Relaxed crystal structures

Li2MnSb (Fm-3m), relaxed in PBE:
{"group": "Fm-3m", "cell": {"a": 6.483}, "sites": [["Li", "8c", 0.25, 0.25, 0.25], ["Mn", "4a", 0, 0, 0], ["Sb", "4b", 0.5, 0.5, 0.5]]}

Cs2AuTl (Fm-3m), relaxed in PBE:
{"group": "Fm-3m", "cell": {"a": 9.004}, "sites": [["Cs", "8c", 0.25, 0.25, 0.25], ["Au", "4a", 0, 0, 0], ["Tl", "4b", 0.5, 0.5, 0.5]]}

CsKTe2 (Fm-3m), relaxed in PBE:
{"group": "Fm-3m", "cell": {"a": 8.839}, "sites": [["Te", "8c", 0.25, 0.25, 0.25], ["Cs", "4a", 0, 0, 0], ["K", "4b", 0.5, 0.5, 0.5]]}

Cs2AuAs (Fm-3m), relaxed in PBE:
{"group": "Fm-3m", "cell": {"a": 8.809}, "sites": [["Cs", "8c", 0.25, 0.25, 0.25], ["Au", "4a", 0, 0, 0], ["As", "4b", 0.5, 0.5, 0.5]]}
